Relaxed structures from a DFT study of interstitial H in amorphous In-Ga-Zn oxide (In:Ga:Zn = 5:1:3)

They can include metastable forms and reference structures, such as a clean host or a free molecule. Learned potentials proposed many of the starting structures, and made any amorphous part.

A periodic cell (Ga8HIn40O96Zn24, charge +1), relaxed in r2SCAN:
169
Lattice="12.9703 0 0 0 12.9703 0 0 0 12.9703" pbc="T T T"
Ga 4.864 8.333 0.043
In 3.687 5.049 0.136
O 11.693 9.649 0.052
O 10.846 3.479 0.24
O 7.686 1.027 0.253
O 3.405 2.886 0.299
O 3.511 9.529 0.297
O 12.78 12.153 0.569
O 5.449 12.111 0.682
In 6.18 2.861 0.804
Zn 0.826 0.731 0.911
In 9.195 2.298 0.898
O 9.179 11.302 0.888
O 0.955 7.809 0.979
O 5.581 4.933 1.24
O 9.681 8.042 1.21
In 7.4 12.27 1.407
O 0.736 2.621 1.506
In 7.265 6.249 1.538
O 5.809 7.83 1.587
In 11.022 12.231 1.593
O 12.248 5.695 1.705
Zn 12.1 3.718 1.824
O 9.238 5.478 1.822
In 12.749 9.411 1.845
O 10.456 1.137 2.015
O 2.508 0.453 2.193
O 3.007 4.982 2.211
Zn 3.04 9.375 2.17
In 2.814 2.733 2.319
O 7.772 3.006 2.342
In 9.213 9.723 2.319
O 5.102 1.848 2.381
O 1.444 10.39 2.434
In 4.438 12.588 2.391
In 1.214 6.374 2.588
In 10.617 6.851 2.797
O 7.325 10.489 2.838
O 11.106 10.565 2.887
O 2.929 7.593 3.076
Zn 5.866 9.186 3.134
O 7.866 0.205 3.246
In 4.697 6.013 3.174
O 4.345 10.521 3.199
O 12.406 7.913 3.364
In 1.368 12.119 3.437
O 11.072 3.439 3.515
O 12.455 12.916 3.545
In 8.94 4.346 3.621
O 6.964 5.726 3.61
Zn 11.219 1.543 3.796
In 6.758 1.859 3.844
O 9.172 8.252 3.779
O 0.823 4.878 4.016
O 2.72 2.722 4.397
O 5.3 7.8 4.448
O 5.209 12.891 4.367
O 10.202 5.783 4.646
Zn 11.983 4.728 4.687
In 7.746 11.728 4.675
O 8.275 3.003 5.015
In 11.549 11.702 5.041
Ga 2.222 4.392 5.091
O 3.752 5.478 5.084
In 3.177 7.793 5.141
Ga 12.74 8.473 5.126
O 0.19 10.28 5.132
O 2.589 12.327 5.111
Zn 6.947 6.939 5.163
In 3.808 1.247 5.332
In 4.554 11.072 5.284
Ga 9.498 8.943 5.417
O 9.622 10.822 5.433
O 10.817 0.781 5.575
O 1.115 7.361 5.614
O 6.539 10.342 5.608
O 5.739 2.215 5.697
O 11.106 8.301 6.062
O 3.143 9.751 6.071
O 8.08 0.054 6.348
Zn 9.351 1.922 6.306
Zn 6.978 3.777 6.309
O 8.111 8.073 6.386
O 12.185 5.291 6.532
In 1.548 11.186 6.585
O 6.514 5.6 6.653
In 10.484 6.421 6.83
O 1.781 4.37 6.908
O 12.7 12.133 6.959
O 3.206 1.168 7.241
O 3.337 7.212 7.16
Ga 7.118 9.492 7.181
In 6.517 1.01 7.318
Zn 11.85 1.006 7.342
In 4.484 5.558 7.318
O 5.198 12.166 7.282
Zn 9.278 11.933 7.384
O 7.877 2.577 7.581
In 1.277 6.448 7.598
H 5.511 11.326 7.708
O 10.701 2.707 7.752
Zn 2.597 2.849 7.943
In 12.51 3.795 7.931
O 4.446 3.671 8.034
O 0.528 1.995 8.129
O 9.22 5.383 8.056
In 3.351 9.081 8.123
O 5.563 9.587 8.109
O 8.553 10.307 8.062
O 1.18 8.55 8.214
O 2.687 11.264 8.396
O 10.6 12.732 8.516
In 7.35 6.143 8.596
Zn 12.232 11.56 8.74
In 3.905 0.077 8.846
O 10.996 7.557 8.863
In 9.061 3.395 9.101
O 12.808 5.487 9.123
O 5.362 6.739 9.075
O 5.825 1.117 9.287
In 9.645 9.079 9.323
O 2.497 5.684 9.403
O 7.801 7.961 9.534
O 7.146 4.306 9.737
In 12.903 8.479 9.824
Zn 5.617 8.653 9.821
O 11.54 10.086 9.785
O 3.061 1.812 9.901
In 5.215 3.167 9.86
Zn 11.018 5.995 9.958
O 0.582 12.182 10.13
Ga 10.326 0.482 10.217
In 0.822 1.378 10.161
O 8.836 1.543 10.241
O 3.636 9.126 10.164
Zn 4.007 6.329 10.4
In 2.419 10.867 10.499
O 11.749 1.507 10.607
O 10.196 4.402 10.623
Ga 1.145 5.307 10.594
O 0.491 3.506 10.855
O 3.986 12.207 10.979
In 7.129 0.804 11.132
O 0.619 7.072 11.172
O 4.848 4.698 11.291
O 7.186 11.733 11.317
Zn 11.571 3.203 11.399
O 0.981 9.736 11.378
Zn 7.671 8.098 11.513
O 9.28 9.213 11.461
O 10.453 12.15 11.495
Zn 6.783 4.916 11.575
In 12.359 11.204 11.69
O 5.561 2.04 11.807
O 6.016 9.111 11.769
In 3.631 1.204 11.918
Zn 5.436 11.09 11.941
Zn 8.902 11.113 11.877
O 10.955 6.678 11.99
O 1.582 1.13 12.146
O 3.777 7.021 12.268
Zn 2.057 8.303 12.349
O 7.763 6.419 12.41
O 1.616 5.127 12.514
In 9.584 5.141 12.635
Ga 10.49 8.368 12.584
Zn 1.343 3.183 12.657
O 7.929 3.718 12.674
Zn 12.883 6.421 12.922

A periodic cell (Ga8HIn40O96Zn24, charge +1), relaxed in HSE06:
169
Lattice="12.9703 0 0 0 12.9703 0 0 0 12.9703" pbc="T T T"
Ga 4.845 8.311 0.042
In 3.724 5.03 0.087
O 11.724 9.644 0.054
O 7.691 0.995 0.246
O 3.397 2.884 0.278
O 10.867 3.479 0.254
O 3.491 9.492 0.316
O 12.766 12.194 0.548
O 5.492 12.054 0.721
In 9.231 2.256 0.847
In 6.251 2.773 0.759
Zn 0.878 0.732 0.888
O 5.711 4.816 0.892
O 9.179 11.284 0.899
O 0.946 7.807 0.992
O 9.753 8.054 1.238
In 7.422 12.255 1.435
O 0.787 2.629 1.508
In 7.202 6.162 1.552
O 5.726 7.766 1.614
In 11.032 12.203 1.586
O 12.258 5.694 1.73
Zn 12.15 3.716 1.805
O 9.202 5.477 1.859
In 12.732 9.39 1.873
O 10.421 1.086 2.023
O 2.528 0.457 2.199
O 3.126 5.037 2.181
Zn 3.009 9.405 2.183
O 5.141 1.844 2.347
In 2.862 2.76 2.297
O 7.834 2.98 2.325
In 9.221 9.707 2.336
O 1.403 10.407 2.446
In 4.451 12.602 2.378
In 1.215 6.39 2.584
In 10.606 6.846 2.81
O 7.349 10.471 2.862
O 11.102 10.553 2.875
O 2.863 7.635 3.143
Zn 5.846 9.207 3.129
In 4.619 6.165 3.234
O 4.328 10.546 3.197
O 7.811 0.192 3.273
O 12.4 7.901 3.388
In 1.381 12.139 3.43
O 11.153 3.389 3.509
In 9.116 4.214 3.572
O 6.714 5.763 3.563
O 12.459 12.876 3.565
Zn 11.239 1.489 3.79
In 6.769 1.889 3.823
O 9.175 8.235 3.786
O 0.873 4.896 3.997
O 2.774 2.769 4.364
O 5.144 12.908 4.358
O 5.234 7.909 4.516
O 10.228 5.733 4.612
Zn 12.038 4.729 4.67
In 7.773 11.727 4.698
O 8.299 3.017 5
Ga 2.239 4.409 5.109
O 3.72 5.541 5.127
In 11.553 11.685 5.066
O 2.549 12.341 5.12
Zn 6.868 6.954 5.155
In 3.113 7.842 5.202
Ga 12.708 8.447 5.158
O 0.156 10.244 5.179
In 3.802 1.269 5.312
In 4.537 11.09 5.272
Ga 9.471 8.923 5.427
O 9.627 10.802 5.423
O 10.811 0.764 5.579
O 6.521 10.408 5.627
O 5.759 2.218 5.663
O 1.081 7.353 5.684
O 11.064 8.246 6.068
O 3.131 9.792 6.097
Zn 9.348 1.925 6.329
Zn 6.996 3.797 6.285
O 8.083 0.053 6.375
O 8.05 8.099 6.358
O 12.155 5.229 6.523
In 1.531 11.198 6.584
O 6.519 5.615 6.651
In 10.49 6.371 6.83
O 1.772 4.368 6.912
O 12.684 12.111 6.97
O 3.235 1.219 7.215
O 3.34 7.25 7.198
Ga 7.1 9.516 7.175
In 6.508 1.026 7.29
Zn 11.836 0.995 7.344
In 4.504 5.606 7.296
O 5.184 12.191 7.28
Zn 9.259 11.924 7.426
O 7.851 2.598 7.588
In 1.305 6.448 7.65
H 5.497 11.352 7.695
O 10.677 2.71 7.77
In 12.499 3.779 7.936
Zn 2.628 2.883 7.962
O 4.465 3.73 8.027
O 9.189 5.382 8.026
O 0.486 1.981 8.134
In 3.352 9.12 8.145
O 5.564 9.621 8.12
O 8.568 10.272 8.059
O 1.198 8.55 8.253
O 2.66 11.302 8.396
O 10.596 12.731 8.53
In 7.349 6.147 8.613
In 3.886 0.099 8.813
Zn 12.218 11.557 8.76
O 10.995 7.548 8.88
In 9.055 3.405 9.109
O 12.81 5.469 9.109
O 5.372 6.763 9.059
O 5.813 1.142 9.253
In 9.642 9.052 9.338
O 2.471 5.696 9.405
O 7.808 7.946 9.56
O 3.002 1.794 9.849
In 5.315 3.196 9.796
O 7.177 4.34 9.784
In 12.907 8.493 9.832
Zn 5.627 8.674 9.826
O 11.532 10.07 9.795
Zn 11.055 6.005 9.995
O 0.563 12.184 10.146
Ga 10.325 0.483 10.226
In 0.797 1.376 10.158
O 8.826 1.528 10.222
O 3.657 9.196 10.167
Zn 4.015 6.304 10.364
In 2.415 10.903 10.496
O 11.739 1.505 10.632
O 10.204 4.41 10.616
Ga 1.137 5.309 10.603
O 0.488 3.513 10.864
O 3.981 12.236 10.973
In 7.13 0.785 11.106
O 4.807 4.661 11.202
O 0.583 7.067 11.168
O 7.19 11.729 11.288
Zn 11.567 3.215 11.393
O 0.995 9.749 11.363
Zn 7.675 8.072 11.539
O 9.288 9.194 11.477
O 10.452 12.137 11.487
Zn 6.727 4.883 11.687
In 12.36 11.202 11.698
In 3.629 1.258 11.84
O 5.577 2.02 11.772
O 6.019 9.095 11.797
Zn 5.445 11.101 11.938
Zn 8.901 11.102 11.882
O 10.95 6.664 12.025
O 1.6 1.138 12.12
O 3.787 7.005 12.234
Zn 2.048 8.309 12.352
O 1.632 5.135 12.512
O 7.779 6.402 12.452
Zn 1.364 3.189 12.648
O 8.025 3.645 12.623
In 9.577 5.127 12.647
Ga 10.511 8.369 12.594
Zn 12.883 6.415 12.933

A periodic cell (Ga8HIn40O96Zn24, charge -1), relaxed in r2SCAN:
169
Lattice="12.9703 0 0 0 12.9703 0 0 0 12.9703" pbc="T T T"
O 11.711 9.638 0.041
Ga 4.869 8.313 0.067
O 7.699 1.011 0.232
In 3.677 5.035 0.173
O 3.387 2.873 0.309
O 10.843 3.499 0.25
O 3.527 9.512 0.332
O 12.774 12.148 0.517
O 5.451 12.068 0.723
In 6.177 2.873 0.785
Zn 0.852 0.69 0.949
In 9.182 2.303 0.886
O 9.171 11.308 0.898
O 0.985 7.819 0.996
O 9.682 8.049 1.223
O 5.588 4.951 1.268
In 7.396 12.284 1.427
O 0.746 2.599 1.546
In 7.274 6.267 1.559
O 5.825 7.844 1.614
In 11.035 12.237 1.561
O 12.26 5.71 1.718
Zn 12.125 3.727 1.819
O 9.25 5.492 1.827
In 12.767 9.431 1.835
O 10.47 1.152 1.957
O 2.492 0.412 2.219
O 3.015 4.964 2.242
Zn 3.05 9.376 2.208
O 5.089 1.869 2.329
O 7.761 3.011 2.326
In 9.217 9.738 2.332
In 2.863 2.672 2.352
O 1.464 10.43 2.381
In 4.405 12.524 2.419
In 1.231 6.378 2.611
In 10.631 6.866 2.815
O 7.332 10.502 2.865
O 11.108 10.577 2.862
O 2.945 7.588 3.1
O 7.896 0.235 3.249
In 4.712 6.015 3.191
Zn 5.864 9.214 3.192
O 4.329 10.499 3.291
O 12.418 7.937 3.361
O 12.456 12.943 3.448
O 11.08 3.481 3.5
In 1.355 12.078 3.526
In 8.942 4.356 3.618
O 7.009 5.742 3.63
Zn 11.216 1.576 3.728
In 6.698 1.856 3.819
O 9.19 8.268 3.793
O 0.845 4.882 4.044
O 5.241 12.922 4.299
O 2.782 2.668 4.43
O 5.321 7.791 4.462
Zn 12.004 4.735 4.712
O 10.226 5.793 4.662
In 7.735 11.767 4.69
O 8.246 3.019 4.986
In 11.54 11.8 5.011
Ga 2.282 4.35 5.062
O 3.8 5.452 5.067
Ga 12.761 8.546 5.113
O 0.189 10.358 5.056
Zn 6.971 6.963 5.188
In 3.197 7.824 5.165
O 2.607 12.303 5.153
Ga 9.509 8.975 5.43
O 9.633 10.849 5.435
In 4.573 11.136 5.425
O 10.743 0.858 5.47
In 3.844 1.181 5.506
O 1.119 7.424 5.623
O 6.555 10.363 5.628
O 5.727 2.272 5.669
O 11.128 8.331 6.052
O 3.135 9.752 6.108
Zn 9.303 1.917 6.258
Zn 6.948 3.786 6.276
O 8.132 0.059 6.369
O 8.134 8.104 6.4
O 12.191 5.286 6.574
O 6.53 5.613 6.661
In 1.502 11.237 6.666
O 12.714 12.425 6.727
In 10.494 6.459 6.843
O 1.849 4.41 6.872
O 5.061 12.537 7.007
O 3.373 7.17 7.151
Ga 7.091 9.526 7.209
In 6.537 1.008 7.302
Zn 11.833 1.064 7.304
O 2.901 1.193 7.291
In 4.496 5.514 7.313
Zn 9.312 11.905 7.387
O 7.858 2.598 7.554
In 1.296 6.365 7.579
O 10.653 2.664 7.757
H 0.345 10.278 7.891
Zn 2.53 2.914 7.994
O 4.46 3.62 8.018
In 12.383 3.819 8.032
O 9.239 5.367 8.053
In 3.365 9.05 8.136
O 5.547 9.359 8.091
O 8.535 10.314 8.101
O 0.493 2.108 8.216
O 1.305 8.277 8.382
O 2.813 11.272 8.417
O 10.689 12.634 8.506
In 7.358 6.121 8.604
Zn 12.347 11.466 8.593
In 3.936 0.1 8.749
O 10.979 7.557 8.841
In 9.025 3.365 9.108
O 5.365 6.646 9.136
O 12.774 5.481 9.194
O 5.848 1.111 9.299
In 9.639 9.083 9.354
O 2.506 5.513 9.451
O 7.843 7.904 9.57
O 7.135 4.277 9.743
In 12.903 8.484 9.835
O 3.115 1.827 9.942
In 5.16 3.131 9.88
Zn 5.582 8.584 9.853
O 11.507 10.057 9.87
Zn 10.981 6.013 9.973
O 0.584 12.197 10.09
Ga 10.352 0.434 10.176
In 0.822 1.378 10.184
O 8.836 1.473 10.176
O 3.634 9.114 10.196
Zn 3.982 6.255 10.425
In 2.44 10.894 10.474
O 11.729 1.506 10.597
O 10.177 4.389 10.619
Ga 1.127 5.289 10.641
O 0.471 3.493 10.932
O 4.001 12.202 11.026
In 7.123 0.779 11.112
O 0.623 7.07 11.206
O 4.853 4.653 11.341
O 7.172 11.712 11.336
Zn 11.55 3.188 11.416
O 1.005 9.755 11.366
Zn 7.663 8.086 11.528
O 9.251 9.215 11.497
O 10.441 12.159 11.512
Zn 6.78 4.912 11.565
In 12.354 11.202 11.643
O 5.568 2.017 11.828
O 6.011 9.087 11.784
In 3.634 1.173 11.934
Zn 8.893 11.12 11.891
O 10.934 6.685 11.987
Zn 5.418 11.075 11.955
O 1.581 1.108 12.164
O 3.787 6.999 12.285
Zn 2.073 8.323 12.339
O 7.752 6.406 12.426
O 1.609 5.121 12.564
In 9.579 5.147 12.64
Ga 10.487 8.379 12.592
Zn 1.348 3.162 12.703
O 7.937 3.711 12.657
Zn 12.903 6.436 12.946

A periodic cell (Ga8HIn40O96Zn24, charge -1), relaxed in HSE06:
169
Lattice="12.9703 0 0 0 12.9703 0 0 0 12.9703" pbc="T T T"
O 11.748 9.632 0.042
In 3.717 5.016 0.126
Ga 4.852 8.284 0.071
O 7.694 0.985 0.229
O 3.386 2.869 0.294
O 10.857 3.496 0.261
O 3.513 9.473 0.356
O 12.759 12.192 0.493
In 6.24 2.782 0.742
In 9.214 2.263 0.839
O 5.495 12.012 0.77
Zn 0.894 0.695 0.922
O 9.17 11.293 0.909
O 5.697 4.823 0.953
O 0.977 7.816 1.006
O 9.755 8.059 1.242
O 0.79 2.61 1.544
In 7.419 12.273 1.454
In 7.205 6.164 1.562
O 5.737 7.76 1.646
In 11.048 12.209 1.558
O 12.269 5.709 1.733
Zn 12.166 3.728 1.8
O 9.21 5.491 1.856
In 12.751 9.407 1.864
O 10.428 1.097 1.969
O 2.505 0.416 2.222
O 3.127 5.034 2.213
Zn 3.023 9.407 2.224
O 5.12 1.866 2.3
In 2.906 2.695 2.328
O 7.818 2.981 2.311
In 9.224 9.719 2.339
O 1.423 10.444 2.395
In 4.412 12.538 2.403
In 1.237 6.393 2.6
In 10.618 6.861 2.821
O 11.105 10.56 2.845
O 7.357 10.481 2.89
O 2.88 7.636 3.171
Zn 5.844 9.238 3.204
O 7.835 0.217 3.281
In 4.647 6.156 3.252
O 4.314 10.529 3.292
O 12.412 7.92 3.383
O 11.144 3.434 3.489
In 1.366 12.098 3.521
O 12.454 12.904 3.465
In 9.089 4.24 3.57
O 6.771 5.762 3.587
Zn 11.229 1.527 3.723
In 6.705 1.883 3.801
O 9.191 8.254 3.793
O 0.879 4.906 4.02
O 5.161 12.959 4.289
O 2.816 2.722 4.391
O 5.261 7.886 4.53
O 10.233 5.751 4.619
Zn 12.039 4.742 4.688
In 7.771 11.755 4.713
O 8.273 3.033 4.972
In 11.547 11.786 5.038
Ga 2.281 4.375 5.08
O 3.761 5.508 5.113
Ga 12.728 8.516 5.143
O 0.15 10.321 5.093
Zn 6.906 6.972 5.177
In 3.136 7.872 5.226
O 2.56 12.311 5.17
Ga 9.486 8.956 5.432
O 9.642 10.83 5.426
In 4.549 11.176 5.417
O 10.744 0.844 5.477
In 3.836 1.218 5.467
O 5.748 2.283 5.641
O 6.531 10.43 5.65
O 1.088 7.424 5.702
O 11.085 8.28 6.057
O 3.131 9.792 6.143
Zn 9.309 1.922 6.277
Zn 6.975 3.801 6.258
O 8.137 0.052 6.391
O 8.078 8.132 6.367
O 12.14 5.233 6.552
O 6.546 5.625 6.662
In 1.478 11.219 6.67
O 12.698 12.4 6.743
O 1.793 4.411 6.874
In 10.496 6.421 6.856
O 5.046 12.569 6.99
O 2.922 1.274 7.24
O 3.384 7.207 7.189
Ga 7.076 9.547 7.2
In 6.531 1.018 7.269
Zn 11.824 1.051 7.318
In 4.53 5.568 7.287
Zn 9.297 11.897 7.427
O 7.846 2.605 7.558
In 1.341 6.372 7.642
O 10.645 2.67 7.774
H 0.372 10.264 7.917
Zn 2.551 2.962 8.011
O 4.465 3.689 8.01
In 12.395 3.807 8.006
O 9.205 5.363 8.027
O 5.555 9.391 8.113
O 8.55 10.28 8.099
O 0.463 2.087 8.224
In 3.383 9.094 8.163
O 1.345 8.283 8.432
O 2.796 11.328 8.428
O 10.683 12.636 8.523
In 7.359 6.118 8.629
Zn 12.346 11.466 8.617
In 3.906 0.147 8.692
O 10.975 7.545 8.85
In 9.023 3.37 9.113
O 5.378 6.671 9.122
O 12.78 5.463 9.167
O 5.835 1.125 9.262
O 2.48 5.519 9.441
In 9.64 9.056 9.366
O 7.851 7.889 9.597
In 5.236 3.147 9.819
O 7.156 4.293 9.776
In 12.92 8.507 9.84
O 3.083 1.814 9.891
Zn 5.601 8.605 9.868
O 11.505 10.039 9.879
Zn 11.026 6.019 10.005
O 0.571 12.203 10.113
Ga 10.349 0.433 10.189
In 0.796 1.379 10.184
O 8.827 1.462 10.17
O 3.666 9.189 10.204
Zn 3.989 6.231 10.386
In 2.445 10.935 10.478
O 11.719 1.5 10.63
O 10.182 4.399 10.61
Ga 1.117 5.292 10.642
O 0.464 3.504 10.935
In 7.118 0.757 11.083
O 3.991 12.22 11.073
O 0.587 7.063 11.196
O 4.815 4.618 11.252
O 7.173 11.707 11.314
Zn 11.543 3.201 11.405
O 1.024 9.77 11.352
O 9.265 9.197 11.51
O 10.438 12.139 11.503
Zn 7.675 8.059 11.557
In 12.356 11.199 11.649
Zn 6.734 4.87 11.654
O 5.582 1.997 11.79
O 6.022 9.065 11.824
In 3.633 1.215 11.868
Zn 8.889 11.107 11.898
O 10.931 6.671 12.015
Zn 5.423 11.081 11.966
O 1.594 1.13 12.137
O 3.795 6.983 12.248
Zn 2.067 8.335 12.345
O 7.765 6.382 12.458
O 8.021 3.647 12.611
O 1.631 5.129 12.554
In 9.574 5.134 12.648
Ga 10.515 8.379 12.597
Zn 1.367 3.171 12.691
Zn 12.906 6.43 12.952

A periodic cell (Ga8HIn40O96Zn24, charge +1), relaxed in r2SCAN:
169
Lattice="12.9703 0 0 0 12.9703 0 0 0 12.9703" pbc="T T T"
Ga 4.865 8.268 0.02
O 11.634 9.584 0.014
In 3.659 5.011 0.182
O 7.736 0.978 0.266
O 3.39 2.853 0.335
O 10.861 3.467 0.257
O 3.536 9.491 0.263
O 12.746 12.043 0.524
O 5.378 12.1 0.709
In 6.176 2.891 0.827
O 8.983 11.18 0.796
In 9.206 2.29 0.933
O 0.946 7.814 0.957
Zn 0.872 0.535 1.075
O 9.582 8.01 1.193
In 10.826 12.186 1.198
O 5.592 4.982 1.271
In 7.321 12.261 1.434
In 7.315 6.323 1.524
O 0.727 2.519 1.556
O 5.852 7.882 1.551
O 12.282 5.67 1.729
Zn 12.137 3.692 1.821
O 9.263 5.461 1.801
In 12.743 9.517 1.799
O 10.5 1.058 1.934
Zn 3.057 9.366 2.16
O 7.769 2.988 2.341
O 3.007 4.931 2.251
In 9.167 9.712 2.315
O 1.498 10.451 2.305
O 2.47 0.376 2.351
O 5.102 1.848 2.394
In 2.798 2.64 2.359
In 4.38 12.525 2.461
In 1.203 6.41 2.63
O 11.015 10.702 2.733
In 10.631 6.849 2.758
O 7.278 10.476 2.871
O 2.97 7.566 3.044
O 7.874 0.198 3.241
In 4.714 5.962 3.168
Zn 5.803 9.202 3.192
O 12.358 7.981 3.271
O 4.28 10.516 3.311
O 11.057 3.394 3.489
O 12.649 0.038 3.646
In 8.924 4.354 3.605
O 7.036 5.724 3.586
Zn 11.341 1.496 3.686
In 1.395 11.867 3.742
In 6.752 1.843 3.841
O 9.19 8.233 3.763
O 0.84 4.869 4.053
O 2.767 2.704 4.436
O 5.326 7.718 4.421
O 5.242 12.88 4.392
Zn 11.981 4.692 4.637
O 10.238 5.763 4.623
In 7.696 11.709 4.663
O 0.091 10.367 4.849
In 11.484 11.742 4.869
O 8.218 3.051 5.008
Ga 12.735 8.59 5.027
Ga 2.24 4.34 5.106
O 3.745 5.469 5.13
Zn 6.999 6.922 5.135
In 3.22 7.765 5.132
O 2.613 12.48 5.32
In 3.905 1.301 5.416
O 1.096 7.416 5.426
Ga 9.541 8.932 5.391
O 9.606 10.804 5.392
O 10.742 0.785 5.492
In 4.54 11.163 5.5
O 5.78 2.209 5.726
O 6.54 10.316 5.655
O 11.141 8.279 6.033
O 3.27 9.654 6.008
Zn 9.291 1.9 6.182
O 8.117 0.032 6.312
Zn 6.929 3.766 6.369
O 8.158 8.043 6.363
O 12.215 5.26 6.521
O 6.502 5.626 6.645
In 10.478 6.384 6.774
O 1.731 4.259 6.931
O 12.59 12.142 6.917
In 1.529 12.887 7.11
O 3.106 7.139 7.238
Ga 7.231 9.483 7.168
In 6.572 0.938 7.337
O 3.092 1.35 7.335
In 4.468 5.628 7.32
In 1.03 6.392 7.335
Zn 9.296 11.888 7.325
O 5.193 12.291 7.308
Zn 11.569 0.92 7.366
O 7.915 2.535 7.568
O 10.751 2.712 7.737
In 12.643 3.637 7.84
In 2.772 9.214 7.927
O 4.699 3.708 8.013
O 9.232 5.323 7.995
O 0.428 1.65 8.12
O 0.851 8.398 8.095
O 8.651 10.26 8.05
H 5.494 10.615 8.101
O 5.684 9.649 8.174
Zn 2.811 3.159 8.307
O 2.59 11.528 8.393
In 7.366 6.102 8.562
Zn 12.192 11.416 8.646
O 10.536 12.62 8.6
In 4.059 0.122 8.909
O 11.037 7.442 8.858
In 9.108 3.351 9.075
O 12.906 5.327 9.082
O 5.324 6.72 9.09
O 5.91 1.173 9.34
In 9.685 8.972 9.291
O 7.84 7.911 9.411
O 2.684 5.018 9.536
O 7.228 4.319 9.759
Zn 5.249 8.59 9.776
O 11.537 10.009 9.789
In 5.354 3.183 9.911
Zn 11.095 5.861 9.901
In 12.874 8.363 9.884
O 3.397 9.196 9.884
O 3.069 1.797 9.956
O 0.501 12.122 10.097
Ga 10.301 0.395 10.292
In 0.804 1.291 10.259
O 8.854 1.513 10.262
Zn 4.033 6.091 10.41
In 2.358 10.955 10.48
O 10.224 4.343 10.621
Ga 1.191 5.133 10.596
O 11.73 1.395 10.695
O 0.474 3.367 10.9
O 3.987 12.189 10.999
O 0.743 6.945 11.109
In 7.154 0.78 11.182
Zn 7.569 8.071 11.35
O 0.988 9.681 11.339
O 7.103 11.7 11.269
Zn 11.548 3.112 11.432
O 4.964 4.633 11.403
O 9.235 9.134 11.402
Zn 6.871 4.932 11.607
O 5.895 9.049 11.631
In 12.336 11.107 11.645
O 10.395 12.087 11.625
Zn 8.787 11.007 11.797
O 5.581 2.006 11.868
In 3.649 1.18 11.978
O 11.017 6.651 11.987
Zn 5.385 11.055 11.979
O 1.604 0.99 12.233
O 3.764 6.968 12.21
O 7.813 6.454 12.38
Zn 2.061 8.283 12.35
O 1.588 5.021 12.548
In 9.625 5.126 12.628
Ga 10.415 8.307 12.574
Zn 1.321 3.067 12.727
O 7.961 3.703 12.695
Zn 12.938 6.381 12.915
